Relaxed structures: Pnma IrSi(010) on I41/amd NbBO4(100)

1 cell of IrSi(010) on 1 of NbBO4(100), with [100] along [001]; the film is strained by −0.4% and −0.9% in the plane and +1.8% along its normal. The learned potential PET-MAD placed the film on the substrate, for up to three pairs of terminations. DFT then relaxed up to 6 Å on each side of the interface, with the rest of the substrate held and the rest of the film rigid, and the same atoms of each slab alone.

The interface (12 B, 16 Ir, 12 Nb, 48 O and 16 Si atoms), relaxed in r2SCAN+rVV10:
104
Lattice="5.4821 0 0 0 6.2162 0 0 0 44.8" pbc="T T F"
O 5.195 0 6.967
O 4.399 3.107 6.968
O 3.123 1.085 7.917
O 0.99 2.02 7.917
B 5.462 3.105 7.936
O 0.988 4.192 7.915
O 3.123 5.128 7.915
B 4.133 6.214 7.937
Nb 2.829 3.107 8.091
Nb 1.283 6.213 8.09
O 4.579 3.106 9.195
O 5.015 6.214 9.193
O 2.346 3.109 10.05
O 1.768 6.215 10.05
Nb 5.471 0 11.168
O 3.688 1.111 11.176
O 0.425 1.996 11.177
B 1.376 3.107 11.172
Nb 4.123 3.108 11.168
O 0.425 4.22 11.177
O 3.688 5.104 11.177
B 2.736 6.215 11.172
O 1.783 0 12.279
O 2.329 3.108 12.279
O 5.07 0 13.165
O 4.524 3.108 13.165
Nb 1.371 0 14.276
B 4.112 0 14.276
O 3.153 1.111 14.276
O 0.958 1.997 14.276
B 0 3.108 14.276
Nb 2.741 3.108 14.276
O 0.958 4.219 14.276
O 3.153 5.105 14.276
O 5.07 0 15.387
O 4.524 3.108 15.387
O 1.783 0 16.273
O 2.329 3.108 16.273
Nb 0 0 17.384
B 2.741 0 17.384
O 3.7 1.111 17.384
O 0.412 1.997 17.384
B 1.371 3.108 17.384
Nb 4.112 3.108 17.384
O 0.412 4.219 17.384
O 3.7 5.105 17.384
O 1.783 0 18.495
O 2.329 3.108 18.495
O 5.07 0 19.381
O 4.524 3.108 19.381
Nb 1.381 0.006 20.488
B 4.102 0.005 20.471
O 3.149 1.103 20.46
O 0.958 1.996 20.477
Nb 2.748 3.105 20.499
B 5.476 3.104 20.504
O 0.952 4.226 20.52
O 3.157 5.11 20.506
O 5.057 0.044 21.602
O 4.516 3.072 21.605
O 1.804 0.072 22.529
O 2.324 3.01 22.469
O 0.406 4.204 23.471
Nb 5.466 6.177 23.535
B 1.344 3.073 23.552
O 3.671 5.108 23.56
O 0.374 1.967 23.658
Nb 4.089 3.115 23.666
B 2.718 6.187 23.666
O 3.694 1.062 23.873
O 2.29 3.128 24.633
O 1.694 6.101 24.771
Si 1.362 5.501 26.347
Ir 4.909 3.849 26.399
Si 4.008 1.741 26.519
Ir 2.166 3.301 26.633
Ir 5.096 0.167 27.761
Ir 2.34 0.73 27.997
Si 0.511 2.399 28.019
Si 3.348 4.766 27.996
Ir 2.274 3.262 29.524
Si 4.08 1.568 29.609
Ir 5.018 3.859 29.63
Si 1.274 5.502 29.633
Ir 2.319 0.752 31.185
Si 3.282 4.705 31.236
Ir 5.054 0.16 31.265
Si 0.557 2.404 31.267
Si 4.067 1.596 32.893
Ir 2.311 3.313 32.894
Ir 5.052 3.825 32.895
Si 1.325 5.541 32.895
Ir 5.041 0.195 34.519
Ir 2.299 0.727 34.518
Si 0.581 2.461 34.582
Si 3.321 4.677 34.582
Si 4.078 1.554 36.267
Si 1.338 5.586 36.269
Ir 2.369 3.313 36.363
Ir 5.11 3.824 36.362
Ir 5.19 0.186 37.802
Ir 2.448 0.74 37.803
Si 0.633 2.298 37.805
Si 3.371 4.846 37.805

The strained slab of Pnma IrSi(010) alone (16 Ir and 16 Si atoms), relaxed in r2SCAN+rVV10:
32
Lattice="5.4821 0 0 0 6.2162 0 0 0 25.6" pbc="T T F"
Si 4.051 1.704 7.104
Si 1.31 5.378 7.103
Ir 2.228 3.262 7.165
Ir 4.969 3.82 7.165
Ir 5.075 0.173 8.538
Ir 2.333 0.692 8.537
Si 0.592 2.414 8.685
Si 3.333 4.668 8.684
Si 4.096 1.555 10.322
Ir 2.356 3.253 10.338
Ir 5.097 3.829 10.338
Si 1.355 5.527 10.323
Ir 5.087 0.148 11.97
Ir 2.346 0.718 11.971
Si 0.596 2.393 11.982
Si 3.337 4.689 11.981
Si 4.104 1.568 13.634
Ir 2.349 3.285 13.634
Ir 5.089 3.797 13.635
Si 1.362 5.513 13.635
Ir 5.079 0.167 15.259
Ir 2.336 0.699 15.259
Si 0.618 2.433 15.323
Si 3.358 4.649 15.322
Si 4.116 1.527 17.007
Si 1.376 5.559 17.009
Ir 2.406 3.285 17.103
Ir 5.147 3.796 17.102
Ir 5.228 0.158 18.542
Ir 2.485 0.712 18.544
Si 0.67 2.27 18.545
Si 3.408 4.818 18.545
